Relaxed point defects in TiGeNi (F-43m)

Each is one defect in a periodic cell, named by the atoms that it adds and removes. Nearby atoms may have rearranged, and its site needn't be the most stable one. Unless it was free, the lattice is the bulk crystal's, which may come from another functional.

Ge in place of one Ni atom (Ge37Ni35Ti36, charge +4), relaxed in r2SCAN+rVV10:
108
Lattice="0 -5.6035 11.207 11.207 0 5.6035 -5.6035 11.207 0" pbc="T T T"
Ge 1.403 1.399 1.4
Ni -1.394 4.193 1.403
Ti -2.804 5.594 2.805
Ge -0.001 5.634 2.803
Ge -2.803 8.374 2.798
Ti 0.004 8.413 2.809
Ge -0.096 -0.092 2.893
Ti 2.9 -0.097 2.9
Ti -0.099 2.899 2.904
Ge 2.889 2.894 2.893
Ni 1.404 -1.393 4.193
Ni -1.397 1.401 4.198
Ni 4.193 1.4 4.196
Ni 1.396 4.198 4.198
Ni -1.4 7.006 4.201
Ni 4.199 7.005 4.199
Ni 1.4 9.809 4.203
Ti 0.003 0.003 5.642
Ge 2.796 0.001 5.636
Ti 5.597 -0.007 5.606
Ge 8.374 -0.001 5.605
Ge -0.003 2.801 5.637
Ti 2.794 2.799 5.645
Ge 5.589 2.803 5.604
Ti 8.366 2.793 5.608
Ge -2.8 5.601 5.589
Ti -0.001 5.608 5.609
Ge 2.801 5.606 5.607
Ti 5.6 5.593 5.603
Ge 8.403 5.59 5.599
Ti -2.794 8.403 5.597
Ge -0.002 8.405 5.602
Ti 2.796 8.399 5.601
Ge 5.6 8.371 5.6
Ni 4.201 -1.401 7.004
Ni 1.399 1.4 7.019
Ni 6.988 1.398 7.002
Ni -1.405 4.206 7.003
Ni 4.194 4.199 7.004
Ni -4.199 7.007 6.99
Ni 1.397 7.008 7.001
Ni 7.006 6.991 7.003
Ni 4.208 9.812 7
Ti 0.009 -2.808 8.367
Ge 2.802 -2.802 8.376
Ge -0.005 0.002 8.42
Ti 2.806 0.003 8.415
Ge 5.589 -0.002 8.409
Ti 8.365 -0.001 8.402
Ge -2.8 2.8 8.404
Ti -0.001 2.806 8.416
Ge 2.798 2.806 8.421
Ti 5.59 2.8 8.41
Ge 8.37 2.795 8.404
Ti -2.803 5.605 8.365
Ge 0.001 5.603 8.403
Ti 2.801 5.604 8.404
Ge 5.599 5.587 8.401
Ti 0.006 8.406 8.4
Ge 2.799 8.402 8.404
Ti 5.608 8.363 8.398
Ni 1.404 -1.407 9.817
Ni 7.002 -1.398 9.803
Ni -1.403 1.402 9.814
Ni 4.2 1.402 9.811
Ni -4.204 4.209 9.813
Ni 1.402 4.211 9.81
Ni 7.004 4.199 9.804
Ni -1.405 7.008 9.811
Ni 4.208 7.004 9.798
Ge -0.091 -2.712 11.117
Ti 2.905 -2.703 11.11
Ge -2.71 5.514 11.114
Ge 5.637 -2.799 11.208
Ti 8.418 -2.801 11.202
Ti 0.005 0.039 11.215
Ge 2.8 0.034 11.213
Ti 5.608 0.007 11.206
Ge 8.402 -0.004 11.209
Ti -2.805 2.763 11.211
Ge 0 2.817 11.206
Ti 2.807 2.815 11.208
Ge 5.602 2.802 11.208
Ti 8.399 2.802 11.211
Ti 0.043 5.611 11.21
Ge 2.818 5.607 11.203
Ti 5.606 5.598 11.194
Ge 5.603 8.405 11.193
Ni 7.02 -4.2 12.61
Ni 4.197 -1.405 12.608
Ni 9.814 -1.399 12.608
Ni 1.398 1.417 12.612
Ni 7.003 1.402 12.607
Ni -1.408 4.213 12.611
Ni 4.207 4.206 12.607
Ti 5.644 -2.805 14.005
Ge 8.42 -2.796 14.008
Ti 2.8 0.041 14.008
Ge 5.606 0.001 14.011
Ti 8.404 0.002 14.006
Ge 2.806 2.817 14.01
Ti 5.603 2.796 14.002
Ge 0.032 5.609 14.008
Ti 2.812 5.6 14.006
Ge 5.608 5.603 13.975
Ni 9.817 -4.207 15.417
Ni 7.004 -1.407 15.409
Ti 5.509 5.502 16.714

One interstitial Ni atom (Ge36Ni37Ti36, charge +3, atomic moments summing to 1.1 μB), relaxed in r2SCAN+rVV10:
109
Lattice="0 -5.6035 11.207 11.207 0 5.6035 -5.6035 11.207 0" pbc="T T T"
Ge -2.803 5.603 0.005
Ni 1.398 1.401 1.402
Ni -1.402 4.202 1.4
Ge 0.002 0.002 2.793
Ti 2.809 -0.006 2.793
Ge 5.604 0 2.802
Ti 0.004 2.803 2.791
Ge 2.802 2.804 2.799
Ti -2.802 5.606 2.795
Ge -0.002 5.608 2.802
Ge -2.792 8.398 2.794
Ti 0.002 8.402 2.803
Ni 1.422 -1.421 4.181
Ni -1.401 1.401 4.24
Ni 4.196 1.397 4.203
Ni 1.41 4.213 4.191
Ni -1.398 7 4.205
Ni 4.203 7.005 4.199
Ni 1.4 9.807 4.202
Ti 0.066 -0.072 5.536
Ge 2.809 0.002 5.602
Ti 5.605 -0.004 5.603
Ge 8.403 0.001 5.6
Ti 11.203 0.002 5.605
Ge 0.038 2.842 5.566
Ti 2.811 2.803 5.597
Ge 5.595 2.794 5.612
Ti 8.404 2.791 5.607
Ge -2.801 5.612 5.602
Ti 0.007 5.612 5.6
Ge 2.801 5.61 5.604
Ti 5.594 5.599 5.606
Ge -5.601 8.4 5.602
Ti -2.792 8.399 5.602
Ge 0.001 8.411 5.601
Ti 2.801 8.404 5.602
Ge 5.599 8.408 5.603
Ni 4.2 -1.397 7.004
Ni -1.397 1.397 7.005
Ni 1.361 1.4 7.004
Ni 7.007 1.399 7.009
Ni -1.401 4.166 7.004
Ni 4.193 4.201 7.005
Ni -4.201 7.005 7.004
Ni 1.397 7.005 7.004
Ni 7.005 7.003 6.995
Ni 4.202 9.81 7.005
Ti 0.006 -2.818 8.41
Ge 2.803 -2.799 8.405
Ge 0.04 -0.036 8.446
Ti 2.815 -0.006 8.41
Ge 5.603 0.004 8.402
Ti 8.402 -0.009 8.394
Ge -2.839 2.843 8.442
Ge 2.807 2.805 8.406
Ti 5.598 2.8 8.399
Ge 8.405 2.803 8.396
Ti -2.804 5.612 8.409
Ge -0.001 5.613 8.406
Ti 2.806 5.611 8.407
Ge 5.595 5.614 8.396
Ti -0.003 8.402 8.401
Ge 2.802 8.408 8.401
Ti 5.605 8.398 8.395
Ti 0.068 2.868 8.474
Ni 1.412 -1.411 9.817
Ni 6.993 -1.41 9.796
Ni -1.402 1.4 9.768
Ni 4.201 1.402 9.807
Ni -4.213 4.214 9.815
Ni 1.421 4.224 9.827
Ni 6.985 4.222 9.786
Ni -1.401 7.003 9.803
Ni 4.203 7.013 9.808
Ti 8.339 2.866 11.14
Ge 0 -2.801 11.206
Ti 2.807 -2.809 11.211
Ge 5.601 -2.8 11.208
Ti 8.403 -2.814 11.204
Ti 0.004 -0.007 11.22
Ge 2.801 0.003 11.209
Ti 5.593 -0.007 11.202
Ge 8.367 -0.036 11.169
Ti -2.806 2.804 11.215
Ge -0.001 2.804 11.215
Ti 2.806 2.8 11.215
Ge 5.594 2.804 11.207
Ge -2.8 5.608 11.207
Ti 0.004 5.609 11.214
Ge 2.81 5.612 11.217
Ti 5.599 5.607 11.206
Ni 7.006 -4.198 12.611
Ni 4.204 -1.397 12.608
Ni 9.809 -1.365 12.609
Ni 1.398 1.402 12.605
Ni 7.042 1.401 12.608
Ni -1.397 4.201 12.602
Ni 4.207 4.2 12.61
Ti 5.596 -2.813 14.01
Ge 8.404 -2.808 14.009
Ti 2.803 0.003 14.005
Ge 5.595 0.001 14.009
Ge 2.798 2.806 14.01
Ti 5.593 2.802 14.014
Ti 2.803 5.599 14.01
Ge 5.601 5.605 14.007
Ti 8.339 -0.071 14.074
Ni 9.806 -4.2 15.407
Ni 6.983 -1.422 15.429

One interstitial Ti atom (Ge36Ni36Ti37, charge +3, atomic moments summing to 0.9 μB), relaxed in r2SCAN+rVV10:
109
Lattice="0 -5.6035 11.207 11.207 0 5.6035 -5.6035 11.207 0" pbc="T T T"
Ge -2.801 5.602 0.022
Ni 1.403 1.402 1.398
Ni -1.395 4.202 1.403
Ge 0.004 -0.001 2.774
Ti 2.816 0 2.79
Ge 5.607 0 2.806
Ti 0.01 2.802 2.779
Ge 2.803 2.802 2.801
Ti -2.797 5.611 2.798
Ge 0.001 5.606 2.813
Ti 2.803 5.606 2.802
Ge -2.787 8.396 2.802
Ti 0.006 8.408 2.812
Ni 1.431 -1.425 4.177
Ni -1.398 1.403 4.23
Ni 4.199 1.398 4.203
Ni 1.413 4.213 4.195
Ni -1.393 7.004 4.209
Ni 4.201 7.006 4.201
Ni 1.403 9.808 4.204
Ti 0.107 -0.101 5.497
Ge 0.054 2.86 5.545
Ge 2.83 0.001 5.606
Ti 5.613 -0.002 5.603
Ge 8.408 -0.002 5.595
Ti 2.824 2.803 5.602
Ge 5.596 2.785 5.617
Ti 8.407 2.79 5.604
Ge -2.797 5.629 5.606
Ti 0.012 5.629 5.606
Ge 2.803 5.609 5.606
Ti 5.594 5.6 5.609
Ti -2.782 8.404 5.607
Ge 0.007 8.414 5.607
Ti 2.805 8.406 5.603
Ge 5.603 8.403 5.601
Ni 4.209 -1.395 7.01
Ti -1.417 1.381 7.035
Ni 1.369 1.4 7.004
Ni 7.011 1.396 7.007
Ni -1.398 4.177 7.005
Ni 4.195 4.202 7.006
Ni -4.197 7.006 7.008
Ni 1.404 7.011 7.007
Ni 7.009 7.007 7
Ni 4.206 9.808 7
Ti 0.001 -2.838 8.404
Ge 2.806 -2.791 8.407
Ti 5.609 -2.795 8.408
Ti 2.837 0.004 8.404
Ge 5.615 0.005 8.407
Ti 8.414 -0.003 8.376
Ge 2.822 2.804 8.409
Ti 5.6 2.802 8.397
Ge 8.408 2.799 8.38
Ti -2.793 5.637 8.409
Ge 0.003 5.635 8.408
Ti 2.812 5.618 8.407
Ge 5.595 5.614 8.394
Ge 2.807 8.408 8.403
Ti 5.608 8.398 8.392
Ge 0.071 -0.067 8.469
Ge -2.867 2.876 8.467
Ti 0.1 2.908 8.512
Ni 1.411 -1.409 9.818
Ni 6.997 -1.408 9.802
Ni -1.389 1.412 9.785
Ni 4.203 1.401 9.809
Ni -4.209 4.213 9.817
Ni 1.428 4.234 9.837
Ni 6.983 4.228 9.781
Ni -1.399 7.013 9.808
Ni 4.206 7.01 9.807
Ge 8.349 -0.059 11.141
Ti 8.313 2.906 11.105
Ge 0 -2.804 11.202
Ti 2.806 -2.803 11.211
Ge 5.603 -2.798 11.214
Ti 8.41 -2.833 11.211
Ti -0.003 0.004 11.244
Ge 2.794 0.002 11.21
Ti 5.574 0.001 11.215
Ti -2.792 2.797 11.24
Ge 0.006 2.809 11.242
Ti 2.806 2.803 11.221
Ge 5.579 2.805 11.205
Ti -5.601 5.602 11.202
Ge -2.796 5.607 11.207
Ti 0.005 5.619 11.22
Ge 2.814 5.609 11.222
Ti 5.6 5.608 11.207
Ge 5.613 8.38 11.203
Ni 7.006 -4.198 12.614
Ni 4.201 -1.398 12.608
Ni 9.824 -1.374 12.596
Ni 1.4 1.401 12.613
Ni 7.035 1.415 12.597
Ni -1.397 4.206 12.608
Ni 4.206 4.2 12.613
Ti 5.595 -2.811 14.015
Ge 8.409 -2.821 14.006
Ge 5.586 0 14.009
Ge 2.793 2.803 14.014
Ti 5.571 2.794 14.01
Ti 2.803 5.599 14.013
Ge 5.605 5.593 14.006
Ti 8.316 -0.098 14.111
Ni 9.812 -4.205 15.406
Ni 6.97 -1.436 15.447

One interstitial Ni atom (Ge36Ni37Ti36, charge +4), relaxed in r2SCAN+rVV10:
109
Lattice="0 -5.6035 11.207 11.207 0 5.6035 -5.6035 11.207 0" pbc="T T T"
Ni 1.398 1.401 1.403
Ni -1.402 4.203 1.4
Ge 0.005 -0.001 2.793
Ti 2.812 -0.005 2.792
Ge 5.606 -0.001 2.802
Ti 0.006 2.806 2.784
Ge 2.805 2.804 2.798
Ti -2.804 5.607 2.795
Ge -0.003 5.608 2.802
Ge -2.792 8.397 2.796
Ti 0 8.401 2.806
Ni 1.42 -1.418 4.185
Ni 4.197 1.397 4.203
Ni 1.409 4.213 4.191
Ni -1.401 6.997 4.209
Ni 4.201 7.006 4.199
Ni 1.399 9.807 4.203
Ni -1.401 1.401 4.257
Ti 0.074 -0.071 5.531
Ge 2.81 0 5.6
Ti 5.608 -0.003 5.604
Ge 8.403 0.001 5.599
Ti 11.201 0.005 5.604
Ti 2.82 2.806 5.594
Ge 5.6 2.795 5.611
Ti 8.405 2.791 5.607
Ge 0.05 2.852 5.553
Ge -2.803 5.606 5.601
Ti 0.01 5.618 5.597
Ge 2.803 5.61 5.604
Ti 5.592 5.601 5.607
Ge 8.403 5.601 5.608
Ge -5.599 8.402 5.6
Ti -2.79 8.399 5.603
Ge 0.001 8.411 5.601
Ti 2.799 8.405 5.604
Ge 5.597 8.408 5.606
Ni 4.198 -1.397 7.004
Ni -1.393 1.402 7.005
Ni 1.347 1.401 7.003
Ni 7.01 1.399 7.01
Ni -1.4 4.137 7.004
Ni 4.192 4.2 7.006
Ni -4.201 7.005 7.003
Ni 1.393 7.002 7.004
Ni 7.005 7.003 6.995
Ni 4.201 9.813 7.007
Ti 0.01 -2.819 8.413
Ge 2.805 -2.8 8.406
Ti 2.821 -0.009 8.411
Ge 5.604 0.002 8.401
Ti 8.399 -0.014 8.39
Ge 2.81 2.808 8.409
Ti 5.598 2.798 8.396
Ge 8.405 2.804 8.396
Ti -2.808 5.616 8.411
Ge 0.001 5.607 8.407
Ti 2.807 5.615 8.408
Ge 5.595 5.612 8.398
Ti -0.005 8.401 8.398
Ge 2.799 8.405 8.4
Ti 5.603 8.399 8.395
Ge 0.052 -0.042 8.458
Ge -2.852 2.853 8.451
Ti 0.078 2.871 8.483
Ni 1.411 -1.41 9.817
Ni 6.992 -1.412 9.796
Ni -1.405 1.403 9.75
Ni 4.201 1.401 9.806
Ni -4.215 4.216 9.814
Ni 1.419 4.22 9.826
Ni 6.986 4.218 9.789
Ni -1.401 6.999 9.8
Ni 4.204 7.015 9.811
Ti 8.326 2.861 11.134
Ge 0.002 -2.803 11.207
Ti 2.81 -2.809 11.212
Ge 5.6 -2.804 11.205
Ti 8.401 -2.814 11.202
Ti 0.006 -0.009 11.225
Ge 2.8 0.001 11.21
Ti 5.588 -0.013 11.199
Ge 8.356 -0.045 11.158
Ti -2.812 2.808 11.221
Ge -0.001 2.807 11.217
Ti 2.805 2.799 11.218
Ge 5.589 2.806 11.205
Ge -2.8 5.607 11.209
Ti 0.005 5.612 11.216
Ge 2.808 5.612 11.215
Ti 5.596 5.608 11.207
Ni 7.009 -4.196 12.611
Ni 4.206 -1.397 12.607
Ni 9.811 -1.338 12.611
Ni 1.394 1.402 12.604
Ni 7.049 1.4 12.607
Ni -1.398 4.2 12.601
Ni 4.206 4.2 12.61
Ti 5.597 -2.813 14.008
Ge 8.403 -2.804 14.01
Ti 2.802 0.005 14.003
Ge 5.591 -0.002 14.012
Ge 2.795 2.806 14.011
Ti 5.584 2.804 14.015
Ti 2.803 5.6 14.01
Ge 5.598 5.605 14.007
Ti 8.329 -0.066 14.078
Ni 9.806 -4.195 15.404
Ni 6.986 -1.418 15.425

One interstitial Ge atom (Ge37Ni36Ti36, charge +4), relaxed in r2SCAN+rVV10:
109
Lattice="0 -5.6035 11.207 11.207 0 5.6035 -5.6035 11.207 0" pbc="T T T"
Ni 1.403 1.455 1.402
Ni -1.353 4.202 1.401
Ge -0.008 -0.015 2.81
Ti 2.808 -0.026 2.807
Ti -2.828 5.606 2.809
Ge -2.806 8.403 2.8
Ti -0.001 8.431 2.808
Ti -0.092 2.708 2.897
Ge 2.89 2.714 2.891
Ge -0.088 5.687 2.89
Ti 2.894 5.694 2.896
Ni 1.402 -1.396 4.198
Ni -1.427 1.376 4.229
Ni 4.234 1.371 4.235
Ni 1.402 4.201 4.158
Ni -1.431 7.037 4.232
Ni 4.226 7.031 4.229
Ni 1.4 9.803 4.2
Ti 0.001 -0.015 5.612
Ge 2.8 -0.004 5.602
Ti 5.615 -0.011 5.615
Ge 8.401 -0.004 5.607
Ge -0.009 2.793 5.62
Ti 2.805 2.798 5.633
Ge 5.6 2.804 5.609
Ti 8.38 2.796 5.602
Ge -2.809 5.603 5.605
Ti -0.003 5.607 5.629
Ge 2.808 5.613 5.622
Ti 5.611 5.603 5.619
Ge 8.389 5.61 5.597
Ti -2.81 8.413 5.611
Ge 0.001 8.408 5.608
Ti 2.805 8.418 5.619
Ge 5.613 8.409 5.617
Ti 5.602 11.183 5.604
Ni 4.199 -1.399 7.009
Ni 1.403 1.401 7.006
Ni 7.008 1.405 7.005
Ni -1.399 4.203 6.995
Ni 4.196 4.204 7.003
Ni -4.205 7.01 7.005
Ni 1.404 7.002 7
Ni 7.01 6.999 7.009
Ni 4.208 9.813 7.01
Ti -0.001 -2.809 8.378
Ge 2.808 -2.809 8.391
Ge -0.007 0.007 8.389
Ti 2.808 0.003 8.381
Ge 5.607 -0.002 8.403
Ti 8.395 -0.014 8.408
Ge -2.812 2.813 8.397
Ti 0.002 2.812 8.398
Ge 2.799 2.807 8.409
Ti 5.609 2.812 8.399
Ge 8.388 2.794 8.411
Ti -2.802 5.595 8.392
Ge 0.01 5.594 8.401
Ti 2.803 5.604 8.411
Ge 5.593 5.606 8.408
Ti 0.014 8.403 8.395
Ge 2.805 8.402 8.409
Ti 5.604 8.401 8.408
Ni 6.998 -1.405 9.81
Ni -1.425 1.426 9.783
Ni 4.231 1.432 9.776
Ni -4.203 4.214 9.812
Ni 1.405 4.198 9.814
Ni 7.005 4.207 9.801
Ni -1.375 6.982 9.783
Ni 4.202 7.006 9.806
Ni 1.402 -1.4 9.851
Ge -0.087 -2.884 11.118
Ti 2.896 -2.892 11.116
Ti -0.089 0.089 11.116
Ge 2.888 0.085 11.122
Ge 5.622 -2.807 11.202
Ti 8.41 -2.804 11.207
Ti 5.628 0.003 11.202
Ge 8.398 -0.013 11.218
Ti -2.812 2.81 11.209
Ge -0.008 2.817 11.201
Ti 2.809 2.829 11.206
Ge 5.604 2.809 11.208
Ti 8.39 2.801 11.216
Ge -2.791 5.59 11.199
Ti 0.016 5.597 11.209
Ge 2.804 5.613 11.206
Ti 5.602 5.606 11.206
Ge 5.601 8.403 11.198
Ni 7.001 -4.196 12.609
Ge 1.401 -1.403 12.614
Ni 4.156 -1.401 12.611
Ni 9.812 -1.404 12.614
Ni 1.4 1.354 12.609
Ni 6.994 1.399 12.609
Ni -1.399 4.205 12.611
Ni 4.197 4.202 12.606
Ge 5.607 -5.6 14.008
Ti 5.632 -2.805 14.014
Ge 8.408 -2.798 14.005
Ge 5.618 0.01 14.018
Ti 8.397 0 13.999
Ge 2.809 2.819 14.016
Ti 5.613 2.817 14.01
Ti 2.794 5.599 14
Ge 5.603 5.601 14.002
Ni 9.776 -4.233 15.382
Ni 7.004 -1.401 15.411

Ge in place of one Ni atom (Ge37Ni35Ti36, charge +3, atomic moments summing to 0.9 μB), relaxed in r2SCAN+rVV10:
108
Lattice="0 -5.6035 11.207 11.207 0 5.6035 -5.6035 11.207 0" pbc="T T T"
Ge 1.419 1.479 1.382
Ni -1.4 4.199 1.4
Ti -2.805 5.592 2.805
Ge -0.001 5.634 2.803
Ge -2.804 8.375 2.798
Ti 0.002 8.413 2.808
Ge -0.086 -0.086 2.884
Ti 2.868 -0.086 2.875
Ti -0.105 2.899 2.909
Ge 2.888 2.903 2.89
Ni 1.407 -1.405 4.198
Ni -1.411 1.391 4.211
Ni 4.186 1.398 4.19
Ni 1.399 4.203 4.202
Ni -1.401 7.005 4.2
Ni 4.199 7.005 4.201
Ni 1.4 9.81 4.203
Ti -0.003 -0.003 5.634
Ge 2.794 -0.002 5.625
Ti 5.596 -0.006 5.603
Ge 8.382 -0.004 5.607
Ge -0.007 2.799 5.633
Ti 2.79 2.796 5.642
Ge 5.587 2.799 5.601
Ti 8.37 2.79 5.612
Ge -2.8 5.598 5.59
Ti -0.002 5.606 5.608
Ge 2.802 5.605 5.607
Ti 5.601 5.592 5.603
Ge 8.401 5.591 5.598
Ti -2.796 8.399 5.597
Ge -0.002 8.404 5.601
Ti 2.795 8.398 5.602
Ge 5.599 8.372 5.602
Ni 4.201 -1.4 6.998
Ni 1.399 1.399 7.016
Ni 6.989 1.395 7.001
Ni -1.404 4.203 7.003
Ni 4.195 4.197 7.003
Ni -4.199 7.002 6.991
Ni 1.398 7.006 7.001
Ni 7.004 6.991 7.004
Ni 4.203 9.799 6.998
Ti 0.012 -2.81 8.37
Ge 2.806 -2.803 8.371
Ge -0.008 0.003 8.414
Ti 2.807 0.001 8.411
Ge 5.592 -0.004 8.407
Ti 8.374 -0.006 8.406
Ge -2.801 2.799 8.404
Ti 0 2.804 8.414
Ge 2.799 2.804 8.419
Ti 5.593 2.798 8.408
Ge 8.372 2.792 8.407
Ti -2.8 5.6 8.372
Ge 0.004 5.596 8.399
Ti 2.8 5.602 8.404
Ge 5.598 5.587 8.401
Ti 0.003 8.406 8.401
Ge 2.798 8.399 8.405
Ti 5.604 8.365 8.401
Ni 1.4 -1.395 9.805
Ni 7.004 -1.401 9.804
Ni -1.405 1.403 9.813
Ni 4.201 1.404 9.808
Ni -4.209 4.2 9.811
Ni 1.403 4.207 9.808
Ni 7.001 4.198 9.803
Ni -1.391 6.994 9.796
Ni 4.207 7 9.8
Ge -0.084 -2.702 11.117
Ti 2.928 -2.682 11.086
Ge -2.718 5.52 11.119
Ge 5.639 -2.801 11.205
Ti 8.417 -2.804 11.204
Ti 0.004 0.04 11.213
Ge 2.802 0.038 11.211
Ti 5.608 0.004 11.205
Ge 8.399 -0.01 11.212
Ti -2.806 2.764 11.211
Ge -0.001 2.817 11.206
Ti 2.808 2.815 11.208
Ge 5.601 2.8 11.207
Ti 8.4 2.8 11.209
Ti 0.035 5.607 11.207
Ge 2.816 5.604 11.205
Ti 5.606 5.596 11.197
Ge 5.603 8.402 11.195
Ni 7.02 -4.203 12.612
Ni 4.207 -1.395 12.616
Ni 9.812 -1.404 12.61
Ni 1.398 1.418 12.612
Ni 7.003 1.401 12.608
Ni -1.408 4.206 12.614
Ni 4.207 4.205 12.61
Ti 5.641 -2.807 14.002
Ge 8.421 -2.8 14.013
Ti 2.801 0.041 14.008
Ge 5.609 0.002 14.014
Ti 8.404 0 14.007
Ge 2.806 2.818 14.011
Ti 5.604 2.795 14.003
Ge 0.02 5.606 14.006
Ti 2.812 5.602 14.01
Ge 5.609 5.601 13.986
Ni 9.822 -4.209 15.424
Ni 7.004 -1.41 15.411
Ti 5.534 5.511 16.745

One Ti vacancy (Ge36Ni36Ti35, charge -4), relaxed in r2SCAN+rVV10:
107
Lattice="0 -5.6035 11.207 11.207 0 5.6035 -5.6035 11.207 0" pbc="T T T"
Ni 1.451 1.453 1.449
Ni -1.399 4.211 1.398
Ge 0.002 -0.001 2.714
Ti 2.785 0.006 2.78
Ge 5.602 0.003 2.802
Ti 0.008 2.78 2.779
Ge 2.813 2.813 2.812
Ti -2.801 5.602 2.798
Ge 0 5.597 2.8
Ti 2.805 5.606 2.804
Ge -2.804 8.406 2.799
Ti 0.001 8.408 2.8
Ni 1.401 -1.4 4.209
Ni -1.398 1.401 4.207
Ni 4.211 1.408 4.21
Ni 1.406 4.211 4.21
Ni -1.399 7.003 4.203
Ni 4.202 7 4.204
Ni 1.393 9.808 4.203
Ti 0.004 -0.004 5.584
Ge 2.809 0.001 5.594
Ti 5.624 0.001 5.602
Ge 8.491 0.002 5.602
Ti -2.798 2.799 5.599
Ge 0.005 2.798 5.593
Ti 2.808 2.803 5.602
Ge 5.613 2.81 5.604
Ti 8.429 2.783 5.596
Ge -2.803 5.603 5.609
Ti 0.001 5.603 5.603
Ge 2.805 5.614 5.609
Ti 5.606 5.622 5.605
Ti -2.804 8.405 5.603
Ge 0.005 8.406 5.603
Ti 2.823 8.428 5.609
Ge 5.604 8.489 5.604
Ni 4.204 -1.4 7.004
Ni 1.406 1.401 7.002
Ni 6.998 1.403 7.004
Ni -1.394 4.197 6.995
Ni 4.202 4.204 7.009
Ni -4.205 7.003 6.995
Ni 1.392 6.997 7.01
Ni 7.003 6.996 7.004
Ni 4.154 9.757 7.052
Ti -0.007 -2.826 8.424
Ge 2.797 -2.806 8.405
Ge 0.001 -0.01 8.395
Ti 2.803 -0.006 8.404
Ge 5.61 0.001 8.402
Ti 8.43 -0.005 8.383
Ge -2.793 2.791 8.393
Ti -0.001 2.796 8.402
Ge 2.802 2.801 8.405
Ti 5.61 2.802 8.405
Ge 8.409 2.8 8.4
Ti -2.824 5.598 8.427
Ge -0.011 5.597 8.408
Ti 2.8 5.604 8.41
Ge 5.601 5.611 8.411
Ti -0.004 8.402 8.407
Ge 2.789 8.395 8.415
Ti 5.597 8.425 8.386
Ni 1.4 -1.393 9.803
Ni 6.994 -1.404 9.81
Ni -1.394 1.393 9.797
Ni 4.202 1.402 9.805
Ni -4.154 4.154 9.758
Ni 1.399 4.198 9.805
Ni 7.004 4.203 9.807
Ni -1.396 7.003 9.806
Ni 4.194 6.998 9.814
Ge -0.001 -2.887 11.205
Ti 2.78 -2.825 11.212
Ge 5.591 -2.802 11.208
Ti 8.403 -2.804 11.207
Ge 11.203 -2.803 11.205
Ge -2.802 0.001 11.203
Ti -0.001 -0.021 11.203
Ge 2.799 -0.007 11.205
Ti 5.604 0 11.207
Ge 8.405 -0.003 11.194
Ti -2.823 2.819 11.2
Ge -0.009 2.795 11.204
Ti 2.801 2.801 11.212
Ge 5.601 2.804 11.213
Ge -2.891 5.602 11.208
Ti -0.019 5.601 11.21
Ge 2.791 5.602 11.216
Ti 5.601 5.604 11.225
Ni 6.994 -4.197 12.602
Ni 4.208 -1.39 12.61
Ni 9.801 -1.396 12.597
Ni 1.401 1.4 12.606
Ni 7.008 1.396 12.597
Ni -1.394 4.203 12.606
Ni 4.2 4.203 12.601
Ti 5.605 -2.8 14.01
Ge 8.393 -2.79 13.996
Ge 5.605 0.012 14.009
Ti 8.408 -0.001 14.005
Ge 2.802 2.805 14.011
Ti 5.61 2.824 14.031
Ti 2.82 5.611 14.03
Ge 5.601 5.604 14.093
Ni 9.756 -4.152 15.359
Ni 6.999 -1.39 15.404
